Relaxed structures: Cmcm Pd3Te2(010) on F-43m CdTe(110)

3 cells of Pd3Te2(010) on 3 of CdTe(110), with [001] along [1-1-2]; the film is strained by +0.3% and −2.8% in the plane and +1.7% along its normal. The learned potential PET-MAD placed the film on the substrate, for up to three pairs of terminations. DFT then relaxed up to 6 Å on each side of the interface, with the rest of the substrate held and the rest of the film rigid, and the same atoms of each slab alone.

The interface (30 Cd, 36 Pd and 54 Te atoms), relaxed in r2SCAN+rVV10:
120
Lattice="4.6152 6.5269 0 -9.2304 6.5269 0 0 0 48" pbc="T T F"
Te -4.618 5.041 7.016
Te -0.002 5.041 7.016
Te -4.618 11.568 7.016
Cd -2.311 3.733 7.822
Cd 2.304 3.733 7.822
Cd -2.311 10.26 7.822
Cd -4.616 6.459 9.436
Cd -0.001 6.459 9.436
Cd -4.616 12.986 9.436
Te -6.926 8.105 9.564
Te -2.31 8.105 9.564
Te 2.305 8.106 9.564
Cd -2.308 3.264 11.827
Cd 2.308 3.264 11.827
Te -4.615 4.895 11.827
Te 0 4.895 11.827
Cd -2.308 9.79 11.827
Te -4.615 11.422 11.827
Cd 0 0 14.134
Te -2.308 1.632 14.134
Cd -4.615 6.527 14.134
Cd 0 6.527 14.134
Te -6.923 8.159 14.134
Te -2.308 8.159 14.134
Cd -2.308 3.264 16.442
Cd 2.308 3.264 16.442
Te -4.615 4.895 16.442
Te 0 4.895 16.442
Cd -2.308 9.79 16.442
Te -4.615 11.422 16.442
Cd 0 0 18.75
Te -2.308 1.632 18.75
Cd -4.615 6.527 18.75
Cd 0 6.527 18.75
Te -6.923 8.159 18.75
Te -2.308 8.159 18.75
Cd -2.308 3.264 21.057
Cd 2.308 3.263 21.057
Te -4.615 4.895 21.057
Te 0 4.895 21.057
Cd -2.308 9.79 21.057
Te -4.615 11.422 21.057
Cd 0 0 23.365
Te -2.308 1.632 23.365
Cd -4.615 6.527 23.365
Cd 0 6.527 23.365
Te -6.923 8.159 23.365
Te -2.308 8.159 23.365
Cd -2.273 3.585 25.364
Te -4.789 11.1 25.453
Te -4.677 5.016 25.693
Cd -2.277 9.784 25.678
Te 0.13 5.041 25.776
Cd -7.123 9.486 25.875
Te -2.363 2.479 27.935
Te -7.499 7.563 27.956
Cd 0.825 6.484 28.13
Cd -4.96 11.954 28.073
Te -2.465 8.507 28.175
Cd -4.117 6.112 28.277
Pd -0.51 1.414 29.535
Pd -3.477 3.932 29.916
Pd -6.304 6.117 29.948
Pd -3.534 10.344 29.924
Pd -0.455 8.043 29.981
Pd 2.534 5.713 30.144
Te 1.06 3.675 30.746
Te -1.883 5.93 30.872
Te -4.962 8.243 30.972
Te 1.948 8.135 31.242
Te -1.154 10.39 31.213
Te -4.191 12.568 31.206
Pd -1.209 3.748 32.217
Pd -4.274 5.876 32.201
Pd 0.494 6.035 32.225
Pd -2.602 8.194 32.209
Pd -7.272 8.111 32.278
Pd -5.711 10.482 32.257
Pd 1.982 8.189 33.878
Pd -1.119 10.381 33.86
Pd -4.184 12.555 33.865
Te 0.054 2.222 34.275
Te -3.046 4.395 34.299
Te 2.34 5.471 34.303
Te -6.092 6.564 34.321
Te -0.714 7.627 34.261
Te -3.811 9.833 34.275
Pd -0.348 4.926 34.771
Pd -3.416 7.118 34.771
Pd -6.481 9.29 34.791
Pd -1.8 2.853 36.394
Pd -4.877 5.028 36.394
Pd 1.124 7.007 36.394
Pd -7.954 7.204 36.394
Pd -1.953 9.182 36.394
Pd -5.029 11.358 36.394
Te -0.345 4.932 37.428
Te -3.422 7.108 37.428
Te -6.498 9.284 37.428
Te 3.507 7.103 37.629
Te 0.43 9.278 37.629
Te -2.647 11.454 37.629
Pd 0.328 2.623 38.701
Pd -2.749 4.798 38.701
Pd 2.054 5.058 38.7
Pd -5.825 6.974 38.701
Pd -1.022 7.234 38.7
Pd -4.099 9.41 38.7
Pd 3.509 7.099 40.247
Pd 0.432 9.275 40.247
Pd -2.645 11.45 40.247
Te -1.481 3.307 40.838
Te -4.558 5.483 40.838
Te 0.809 6.548 40.834
Te -7.635 7.659 40.838
Te -2.268 8.723 40.834
Te -5.345 10.899 40.834
Pd 1.2 3.835 40.974
Pd -1.877 6.011 40.974
Pd -4.954 8.187 40.974

The strained slab of Cmcm Pd3Te2(010) alone (36 Pd and 24 Te atoms), relaxed in r2SCAN+rVV10:
60
Lattice="4.6152 6.5269 0 -9.2304 6.5269 0 0 0 24" pbc="T T F"
Pd -0.275 1.772 6.634
Pd -3.352 3.945 6.634
Pd 2.68 5.947 6.632
Pd -6.428 6.121 6.634
Pd -0.398 8.121 6.633
Pd -3.478 10.3 6.633
Te 1.201 3.861 7.207
Te -1.877 6.035 7.208
Te -4.954 8.211 7.208
Te 1.971 8.209 7.595
Te -1.107 10.383 7.593
Te -4.182 12.563 7.596
Pd -1.155 3.792 8.62
Pd -4.233 5.965 8.62
Pd 0.479 6.103 8.62
Pd -7.308 8.144 8.619
Pd -2.6 8.277 8.619
Pd -5.675 10.456 8.62
Pd 1.969 8.208 10.25
Pd -1.108 10.384 10.248
Pd -4.185 12.559 10.25
Te 0.059 2.244 10.662
Te -3.018 4.419 10.662
Te 2.339 5.47 10.663
Te -6.095 6.595 10.662
Te -0.738 7.646 10.662
Te -3.814 9.822 10.662
Pd -0.34 4.946 11.157
Pd -3.417 7.121 11.157
Pd -6.493 9.297 11.157
Pd -1.802 2.867 12.771
Pd -4.879 5.042 12.771
Pd 1.122 7.021 12.77
Pd -7.956 7.218 12.771
Pd -1.955 9.197 12.77
Pd -5.032 11.372 12.77
Te -0.347 4.947 13.805
Te -3.424 7.122 13.805
Te -6.501 9.298 13.805
Te 3.505 7.117 14.005
Te 0.428 9.292 14.005
Te -2.649 11.468 14.005
Pd 0.326 2.637 15.077
Pd -2.751 4.813 15.077
Pd 2.052 5.073 15.077
Pd -5.828 6.988 15.077
Pd -1.025 7.248 15.077
Pd -4.102 9.424 15.077
Pd 3.506 7.114 16.623
Pd 0.43 9.289 16.623
Pd -2.647 11.465 16.623
Te -1.483 3.322 17.215
Te -4.56 5.497 17.215
Te 0.807 6.562 17.21
Te -7.637 7.673 17.215
Te -2.27 8.737 17.21
Te -5.347 10.913 17.21
Pd 1.197 3.85 17.351
Pd -1.879 6.025 17.351
Pd -4.956 8.201 17.351

The interface (30 Cd, 36 Pd and 54 Te atoms), relaxed in r2SCAN+rVV10:
120
Lattice="4.6152 6.5269 0 -9.2304 6.5269 0 0 0 48" pbc="T T F"
Te -4.618 5.041 6.967
Te -0.002 5.041 6.967
Te -4.618 11.568 6.967
Cd -2.311 3.733 7.773
Cd 2.304 3.733 7.773
Cd -2.311 10.26 7.773
Cd -4.616 6.459 9.387
Cd -0.001 6.459 9.387
Cd -4.616 12.986 9.387
Te -6.926 8.105 9.515
Te -2.31 8.105 9.515
Te 2.305 8.106 9.515
Cd -2.308 3.264 11.778
Cd 2.308 3.264 11.778
Te -4.615 4.895 11.778
Te 0 4.895 11.778
Cd -2.308 9.79 11.778
Te -4.615 11.422 11.778
Cd 0 0 14.085
Te -2.308 1.632 14.085
Cd -4.615 6.527 14.085
Cd 0 6.527 14.085
Te -6.923 8.159 14.085
Te -2.308 8.159 14.085
Cd -2.308 3.264 16.393
Cd 2.308 3.264 16.393
Te -4.615 4.895 16.393
Te 0 4.895 16.393
Cd -2.308 9.79 16.393
Te -4.615 11.422 16.393
Cd 0 0 18.701
Te -2.308 1.632 18.701
Cd -4.615 6.527 18.701
Cd 0 6.527 18.701
Te -6.923 8.159 18.701
Te -2.308 8.159 18.701
Cd -2.308 3.264 21.008
Cd 2.308 3.263 21.008
Te -4.615 4.895 21.008
Te 0 4.895 21.008
Cd -2.308 9.79 21.008
Te -4.615 11.422 21.008
Cd 0 0 23.316
Te -2.308 1.632 23.316
Cd -4.615 6.527 23.316
Cd 0 6.527 23.316
Te -6.923 8.159 23.316
Te -2.308 8.159 23.316
Cd -2.211 3.447 25.446
Te -4.646 4.801 25.521
Cd 2.152 3.329 25.57
Te -4.652 11.31 25.561
Cd -2.339 9.7 25.701
Te 0.019 5.098 25.761
Cd 0.029 0.099 27.628
Te -2.165 1.833 27.728
Te -6.789 8.01 27.675
Cd -4.439 6.322 27.843
Te -2.289 8.178 28.063
Cd 0.159 6.684 28.191
Pd -7.889 7.379 30.094
Pd -1.567 2.775 30.172
Pd -4.719 5.129 30.294
Te -2.014 5.457 30.45
Te -2.791 11.205 30.401
Te 1.095 3.553 30.512
Te 3.35 6.592 30.659
Te -5.063 7.789 30.729
Te 0.301 8.968 30.662
Pd -2.404 8.393 30.933
Pd 0.604 6.222 30.96
Pd -5.416 10.479 31.13
Pd -0.782 4.072 32.504
Pd -8.56 6.052 32.534
Pd 2.101 8.228 32.631
Pd -6.952 8.505 32.593
Pd -0.972 10.451 32.634
Pd -3.791 6.302 32.662
Te -2.383 8.38 33.593
Te 0.62 6.144 33.676
Te -5.45 10.562 33.736
Te -0.1 1.808 33.869
Te -3.157 4.005 33.886
Te -6.22 6.216 33.883
Pd 1.379 3.887 34.902
Pd -1.741 6.124 34.91
Pd 2.986 6.299 34.91
Pd -4.726 8.274 34.906
Pd -0.032 8.461 34.898
Pd -3.046 10.639 34.891
Pd -0.093 1.84 36.538
Pd -3.17 4.016 36.538
Pd -6.247 6.192 36.538
Te -0.487 4.546 37.016
Te -3.563 6.722 37.016
Te 1.842 7.836 37.016
Te -6.64 8.897 37.016
Te -1.235 10.011 37.016
Te -4.312 12.187 37.016
Pd 2.214 5.103 37.431
Pd -0.863 7.279 37.431
Pd -3.94 9.455 37.431
Pd -0.909 0.687 39.048
Pd -3.986 2.863 39.048
Pd -7.063 5.038 39.048
Pd 0.716 2.99 39.052
Pd -2.361 5.166 39.052
Pd -5.438 7.341 39.052
Te 2.217 5.102 40.087
Te -0.86 7.278 40.087
Te -3.937 9.454 40.087
Te -1.632 2.935 40.515
Te -4.709 5.111 40.515
Te -7.785 7.286 40.515
Pd -0.156 5.011 41.038
Pd -3.233 7.187 41.038
Pd 1.517 7.376 41.026
Pd -6.31 9.362 41.038
Pd -1.559 9.552 41.026
Pd -4.636 11.727 41.026

The strained slab of Cmcm Pd3Te2(010) alone (36 Pd and 24 Te atoms), relaxed in r2SCAN+rVV10:
60
Lattice="4.6152 6.5269 0 -9.2304 6.5269 0 0 0 24" pbc="T T F"
Pd -1.615 2.924 6.62
Pd -4.696 5.108 6.622
Pd -7.772 7.279 6.621
Te 1.079 3.478 6.82
Te -1.996 5.648 6.807
Te 3.379 6.726 6.813
Te -5.076 7.833 6.816
Te 0.301 8.912 6.814
Te -2.773 11.079 6.824
Pd 0.683 6.198 7.388
Pd -2.377 8.357 7.392
Pd -5.466 10.545 7.391
Pd -0.732 4.172 8.91
Pd -3.81 6.348 8.914
Pd 2.114 8.204 8.909
Pd -6.89 8.529 8.912
Pd -0.961 10.387 8.916
Pd -4.034 12.554 8.913
Te 0.688 6.19 10.02
Te -2.384 8.367 10.021
Te -5.463 10.542 10.024
Te -0.082 1.836 10.159
Te -3.154 4.012 10.159
Te -6.231 6.196 10.161
Pd 1.384 3.91 11.242
Pd -1.69 6.089 11.243
Pd 3.065 6.291 11.244
Pd -4.761 8.268 11.245
Pd -0.005 8.469 11.245
Pd -3.079 10.648 11.242
Pd -0.081 1.839 12.849
Pd -3.158 4.015 12.849
Pd -6.235 6.191 12.849
Te -0.475 4.545 13.328
Te -3.551 6.721 13.328
Te 1.854 7.835 13.328
Te -6.628 8.896 13.328
Te -1.223 10.011 13.328
Te -4.3 12.186 13.328
Pd 2.226 5.102 13.743
Pd -0.851 7.278 13.743
Pd -3.928 9.454 13.743
Pd -0.897 0.686 15.359
Pd -3.974 2.862 15.359
Pd 0.728 2.989 15.363
Pd -7.051 5.037 15.359
Pd -2.349 5.165 15.363
Pd -5.426 7.341 15.363
Te 2.229 5.101 16.398
Te -0.848 7.277 16.398
Te -3.925 9.453 16.398
Te -1.62 2.934 16.826
Te -4.696 5.11 16.826
Te -7.773 7.285 16.826
Pd -0.144 5.01 17.349
Pd -3.221 7.186 17.349
Pd 1.53 7.375 17.337
Pd -6.298 9.361 17.349
Pd -1.547 9.551 17.337
Pd -4.624 11.726 17.337

The interface (30 Cd, 36 Pd and 54 Te atoms), relaxed in r2SCAN+rVV10:
120
Lattice="4.6152 6.5269 0 -9.2304 6.5269 0 0 0 50.4" pbc="T T F"
Te -4.618 5.041 7.038
Te -0.002 5.041 7.038
Te -4.618 11.568 7.038
Cd -2.311 3.733 7.844
Cd 2.304 3.733 7.844
Cd -2.311 10.26 7.844
Cd -4.616 6.459 9.458
Cd -0.001 6.459 9.458
Cd -4.616 12.986 9.458
Te -6.926 8.105 9.586
Te -2.31 8.105 9.586
Te 2.305 8.106 9.586
Cd -2.308 3.264 11.849
Cd 2.308 3.264 11.849
Te -4.615 4.895 11.849
Te 0 4.895 11.849
Cd -2.308 9.79 11.849
Te -4.615 11.422 11.849
Cd 0 0 14.156
Te -2.308 1.632 14.156
Cd -4.615 6.527 14.156
Cd 0 6.527 14.156
Te -6.923 8.159 14.156
Te -2.308 8.159 14.156
Cd -2.308 3.264 16.464
Cd 2.308 3.264 16.464
Te -4.615 4.895 16.464
Te 0 4.895 16.464
Cd -2.308 9.79 16.464
Te -4.615 11.422 16.464
Cd 0 0 18.771
Te -2.308 1.632 18.771
Cd -4.615 6.527 18.771
Cd 0 6.527 18.771
Te -6.923 8.159 18.771
Te -2.308 8.159 18.771
Cd -2.308 3.264 21.079
Cd 2.308 3.263 21.079
Te -4.615 4.895 21.079
Te 0 4.895 21.079
Cd -2.308 9.79 21.079
Te -4.615 11.422 21.079
Cd 0 0 23.387
Te -2.308 1.632 23.387
Cd -4.615 6.527 23.387
Cd 0 6.527 23.387
Te -6.923 8.159 23.387
Te -2.308 8.159 23.387
Cd -2.485 9.998 25.535
Te -4.606 4.736 25.551
Cd -2.16 3.199 25.744
Te 0.117 4.881 25.664
Te -4.801 11.489 25.752
Cd -6.937 9.553 25.931
Cd -4.896 6.754 27.37
Te -2.4 8.032 27.544
Cd 0.318 6.906 27.559
Cd -0.192 0.147 28.041
Te -2.23 2.089 28.269
Te -6.999 8.108 28.413
Te 3.2 4.887 30.125
Te -0.194 6.422 30.328
Te -2.949 9.01 30.301
Pd 2.209 6.962 31.543
Pd -5.485 8.973 31.463
Pd -3.779 11.272 31.505
Pd 0.89 4.427 31.609
Pd -2.477 6.709 31.608
Pd -0.593 8.855 31.562
Pd -0.728 2.432 33.024
Pd -3.822 4.611 33.133
Pd -6.998 6.8 33.075
Te 4.214 6.314 33.348
Te -1.861 10.633 33.309
Te -1.184 5.072 33.415
Te -4.36 7.307 33.369
Te 1.961 2.917 33.478
Te 1.201 8.486 33.5
Pd 1.54 5.708 34.045
Pd -1.576 7.867 34.033
Pd -4.543 10.036 33.983
Pd -1.55 1.216 35.628
Pd 0.076 3.615 35.626
Pd -7.772 5.585 35.63
Pd -4.677 3.435 35.671
Pd -2.977 5.795 35.663
Pd -6.082 7.935 35.661
Te 1.551 5.691 36.616
Te -1.526 7.867 36.616
Te -4.603 10.042 36.616
Te 0.783 1.338 36.898
Te -2.294 3.514 36.898
Te -5.371 5.689 36.898
Pd 2.244 3.407 37.872
Pd -0.832 5.583 37.872
Pd 3.933 5.796 37.876
Pd -3.909 7.758 37.872
Pd 0.856 7.972 37.876
Pd -2.221 10.148 37.876
Pd 0.778 1.341 39.481
Pd -2.299 3.517 39.481
Pd -5.375 5.693 39.481
Te 0.437 4.118 40.135
Te -2.64 6.294 40.135
Te 2.661 7.262 40.14
Te -5.717 8.47 40.135
Te -0.416 9.438 40.14
Te -3.493 11.614 40.14
Pd 3.086 4.602 40.373
Pd 0.009 6.778 40.373
Pd -3.068 8.953 40.373
Pd -0.009 0.22 41.933
Pd -3.085 2.396 41.933
Pd 1.579 2.471 41.933
Pd -6.162 4.572 41.933
Pd -1.498 4.646 41.933
Pd -4.575 6.822 41.933
Te -0.755 2.43 43.343
Te -3.831 4.606 43.343
Te -6.908 6.781 43.343

The strained slab of Cmcm Pd3Te2(010) alone (36 Pd and 24 Te atoms), relaxed in r2SCAN+rVV10:
60
Lattice="4.6152 6.5269 0 -9.2304 6.5269 0 0 0 26.88" pbc="T T F"
Te 3.078 4.619 6.87
Te 0.002 6.797 6.87
Te -3.074 8.974 6.87
Pd 0.737 4.573 8.251
Pd -2.34 6.749 8.251
Pd 2.345 6.846 8.251
Pd -5.416 8.922 8.251
Pd -0.731 9.022 8.251
Pd -3.81 11.198 8.251
Pd -0.767 2.445 9.767
Pd -3.844 4.619 9.767
Pd -6.921 6.796 9.767
Te 1.884 2.93 10.064
Te -1.194 5.106 10.064
Te 4.274 6.312 10.065
Te -4.269 7.281 10.065
Te 1.198 8.487 10.065
Te -1.879 10.664 10.063
Pd 1.541 5.709 10.717
Pd -1.537 7.886 10.717
Pd -4.612 10.06 10.717
Pd -1.61 1.262 12.348
Pd -4.686 3.437 12.349
Pd 0.067 3.631 12.348
Pd -7.762 5.612 12.349
Pd -3.01 5.806 12.347
Pd -6.087 7.983 12.348
Te 1.535 5.711 13.299
Te -1.542 7.887 13.299
Te -4.619 10.062 13.299
Te 0.767 1.358 13.582
Te -2.31 3.534 13.582
Te -5.387 5.71 13.582
Pd 2.229 3.427 14.556
Pd -0.848 5.603 14.556
Pd 3.917 5.817 14.559
Pd -3.925 7.779 14.556
Pd 0.84 7.992 14.559
Pd -2.237 10.168 14.559
Pd 0.762 1.361 16.165
Pd -2.315 3.537 16.165
Pd -5.391 5.713 16.165
Te 0.421 4.139 16.819
Te -2.656 6.314 16.819
Te 2.645 7.283 16.824
Te -5.733 8.49 16.819
Te -0.432 9.458 16.824
Te -3.508 11.634 16.824
Pd 3.07 4.622 17.057
Pd -0.007 6.798 17.057
Pd -3.084 8.973 17.057
Pd -0.024 0.24 18.616
Pd -3.101 2.416 18.616
Pd 1.563 2.491 18.616
Pd -6.178 4.592 18.616
Pd -1.514 4.667 18.616
Pd -4.59 6.842 18.616
Te -0.77 2.45 20.027
Te -3.847 4.626 20.027
Te -6.924 6.801 20.027
